Relaxed structures: F-43m SiGe(110) on Pa-3 PtP2(100)

3 cells of SiGe(110) on 2 of PtP2(100), with [001] along [010]; the film is strained by +3.3% and −2.6% in the plane and −0.6% along its normal. The learned potential PET-MAD placed the film on the substrate, for up to three pairs of terminations. DFT then relaxed up to 6 Å on each side of the interface, with the rest of the substrate held and the rest of the film rigid, and the same atoms of each slab alone.

The interface (Ge36H6P64Pt32Si36), relaxed in r2SCAN+rVV10:
174
Lattice="5.7128 0 0 0 11.4257 0 0 0 60.48" pbc="T T F"
P 5.02 0.727 7.476
P 3.548 3.588 7.481
P 5.02 6.44 7.476
P 3.548 9.301 7.481
Pt 2.9 0.003 8.159
Pt 5.668 2.86 8.157
Pt 2.9 5.716 8.159
Pt 5.668 8.573 8.157
P 2.221 2.241 8.579
P 0.633 5.098 8.581
P 2.221 7.954 8.579
P 0.633 10.811 8.581
P 5.078 2.217 10.302
P 3.492 5.073 10.305
P 5.078 7.93 10.302
P 3.492 10.786 10.305
Pt 2.852 2.851 10.914
Pt 0.004 5.709 10.915
Pt 2.852 8.563 10.914
Pt 0.004 11.422 10.915
P 2.219 0.636 11.522
P 0.638 3.492 11.521
P 2.219 6.349 11.522
P 0.638 9.205 11.521
P 5.085 0.628 13.127
P 3.484 3.484 13.127
P 5.085 6.341 13.127
P 3.484 9.197 13.127
Pt 2.856 0 13.755
Pt 0 2.856 13.755
Pt 2.856 5.713 13.755
Pt 0 8.569 13.755
P 2.228 2.228 14.383
P 0.628 5.085 14.383
P 2.228 7.941 14.383
P 0.628 10.798 14.383
P 5.085 2.228 15.983
P 3.484 5.085 15.983
P 5.085 7.941 15.983
P 3.484 10.798 15.983
Pt 0 0 16.611
Pt 2.856 2.856 16.611
Pt 0 5.713 16.611
Pt 2.856 8.569 16.611
P 2.228 0.628 17.239
P 0.628 3.484 17.239
P 2.228 6.341 17.239
P 0.628 9.197 17.239
P 5.085 0.628 18.84
P 3.484 3.484 18.84
P 5.085 6.341 18.84
P 3.484 9.197 18.84
Pt 2.856 0 19.467
Pt 0 2.856 19.467
Pt 2.856 5.713 19.467
Pt 0 8.569 19.467
P 2.228 2.228 20.095
P 0.628 5.085 20.095
P 2.228 7.941 20.095
P 0.628 10.798 20.095
P 5.085 2.228 21.696
P 3.484 5.085 21.696
P 5.085 7.941 21.696
P 3.484 10.798 21.696
Pt 0 0 22.324
Pt 2.856 2.856 22.324
Pt 0 5.713 22.324
Pt 2.856 8.569 22.324
P 2.228 0.628 22.952
P 0.628 3.484 22.952
P 2.228 6.341 22.952
P 0.628 9.197 22.952
P 3.474 3.47 24.549
P 5.082 0.614 24.556
P 5.07 6.35 24.551
P 3.476 9.2 24.563
Pt 5.701 2.836 25.181
Pt 2.854 5.705 25.18
Pt 5.705 8.569 25.171
Pt 2.85 11.423 25.173
P 2.215 2.214 25.796
P 0.628 5.062 25.767
P 2.219 7.942 25.826
P 0.634 10.783 25.814
P 5.072 2.183 27.444
P 3.519 5.057 27.395
P 5.072 7.949 27.412
P 3.449 10.843 27.451
Pt 0.045 5.688 27.95
Pt 2.844 2.796 28.047
Pt 2.845 8.629 28.087
Pt 5.71 11.388 28.053
P 0.666 3.536 28.592
P 2.353 6.382 28.678
P 0.621 9.148 28.691
P 2.171 0.608 28.761
Si 3.512 2.174 30.311
Si 3.495 9.668 30.342
Ge 4.881 0.214 30.4
Si 3.849 6.031 30.407
Ge 5.154 3.944 30.575
Ge 5.199 8.068 30.611
Si 0.745 0.245 32.26
Ge 2.224 2.13 32.321
Ge 2.222 9.798 32.35
Si 0.924 4.105 32.419
Ge 2.407 5.976 32.381
Si 0.923 7.844 32.464
Ge 5.149 0.256 34.277
Si 3.687 2.142 34.257
Ge 5.153 4.05 34.308
Si 3.742 5.955 34.341
Ge 5.134 7.869 34.328
Si 3.696 9.793 34.267
Si 0.853 0.251 36.239
Ge 2.294 2.155 36.239
Si 0.853 4.06 36.239
Ge 2.294 5.964 36.239
Si 0.853 7.868 36.239
Ge 2.294 9.773 36.239
Ge 5.15 0.251 38.182
Si 3.709 2.155 38.182
Ge 5.15 4.06 38.182
Si 3.709 5.964 38.182
Ge 5.15 7.868 38.182
Si 3.709 9.773 38.182
Si 0.853 0.251 40.126
Ge 2.294 2.155 40.126
Si 0.853 4.06 40.126
Ge 2.294 5.964 40.126
Si 0.853 7.868 40.126
Ge 2.294 9.773 40.126
Ge 5.15 0.251 42.07
Si 3.709 2.155 42.07
Ge 5.15 4.06 42.07
Si 3.709 5.964 42.07
Ge 5.15 7.868 42.07
Si 3.709 9.773 42.07
Si 0.853 0.251 44.014
Ge 2.294 2.155 44.014
Si 0.853 4.06 44.014
Ge 2.294 5.964 44.014
Si 0.853 7.868 44.014
Ge 2.294 9.773 44.014
Ge 5.15 0.251 45.958
Si 3.709 2.155 45.958
Ge 5.15 4.06 45.958
Si 3.709 5.964 45.958
Ge 5.15 7.868 45.958
Si 3.709 9.773 45.958
Si 0.853 0.253 47.9
Ge 2.296 2.157 47.899
Si 0.853 4.062 47.9
Ge 2.296 5.965 47.899
Si 0.853 7.87 47.9
Ge 2.296 9.774 47.899
Ge 5.15 0.254 49.841
Si 3.716 2.159 49.84
Ge 5.15 4.063 49.841
Si 3.716 5.968 49.84
Ge 5.15 7.872 49.841
Si 3.716 9.777 49.84
Si 0.873 0.259 51.749
Ge 2.268 2.163 51.732
Si 0.873 4.067 51.749
Ge 2.268 5.971 51.732
Si 0.873 7.876 51.749
Ge 2.268 9.78 51.732
H 0.04 0.26 52.988
H 3.124 2.165 53.01
H 0.04 4.069 52.988
H 3.124 5.974 53.01
H 0.04 7.877 52.988
H 3.124 9.782 53.01

The strained slab of F-43m SiGe(110) alone (Ge36H6Si36), relaxed in r2SCAN+rVV10:
78
Lattice="5.7128 0 0 0 11.4257 0 0 0 36" pbc="T T F"
Ge 5.257 0.198 6.611
Ge 5.257 4.006 6.611
Ge 5.257 7.815 6.611
Si 4.064 2.102 7.373
Si 4.064 5.911 7.373
Si 4.064 9.719 7.373
Si 0.755 0.197 8.738
Si 0.755 4.006 8.738
Si 0.755 7.814 8.738
Ge 2.179 2.101 8.782
Ge 2.179 5.91 8.782
Ge 2.179 9.719 8.782
Ge 5.103 0.197 10.718
Si 3.658 2.102 10.726
Ge 5.103 4.006 10.718
Si 3.658 5.91 10.726
Ge 5.103 7.814 10.718
Si 3.658 9.719 10.726
Si 0.793 0.198 12.672
Ge 2.234 2.102 12.672
Si 0.793 4.006 12.672
Ge 2.234 5.91 12.672
Si 0.793 7.815 12.672
Ge 2.234 9.719 12.672
Ge 5.09 0.198 14.616
Si 3.649 2.102 14.616
Ge 5.09 4.006 14.616
Si 3.649 5.91 14.616
Ge 5.09 7.815 14.616
Si 3.649 9.719 14.616
Si 0.793 0.198 16.56
Ge 2.234 2.102 16.56
Si 0.793 4.006 16.56
Ge 2.234 5.91 16.56
Si 0.793 7.815 16.56
Ge 2.234 9.719 16.56
Ge 5.09 0.198 18.504
Si 3.649 2.102 18.504
Ge 5.09 4.006 18.504
Si 3.649 5.91 18.504
Ge 5.09 7.815 18.504
Si 3.649 9.719 18.504
Si 0.793 0.198 20.448
Ge 2.234 2.102 20.448
Si 0.793 4.006 20.448
Ge 2.234 5.91 20.448
Si 0.793 7.815 20.448
Ge 2.234 9.719 20.448
Ge 5.09 0.198 22.392
Si 3.649 2.102 22.392
Ge 5.09 4.006 22.392
Si 3.649 5.91 22.392
Ge 5.09 7.815 22.392
Si 3.649 9.719 22.392
Si 0.793 0.2 24.334
Ge 2.236 2.103 24.333
Si 0.793 4.008 24.334
Ge 2.236 5.912 24.333
Si 0.793 7.817 24.334
Ge 2.236 9.72 24.333
Ge 5.09 0.201 26.275
Si 3.656 2.106 26.274
Ge 5.09 4.009 26.275
Si 3.656 5.914 26.274
Ge 5.09 7.818 26.275
Si 3.656 9.723 26.274
Si 0.813 0.205 28.183
Ge 2.209 2.109 28.166
Si 0.813 4.014 28.183
Ge 2.209 5.918 28.166
Si 0.813 7.822 28.183
Ge 2.209 9.726 28.166
H 5.693 0.206 29.422
H 3.064 2.111 29.444
H 5.693 4.015 29.422
H 3.064 5.92 29.444
H 5.693 7.824 29.422
H 3.064 9.729 29.444
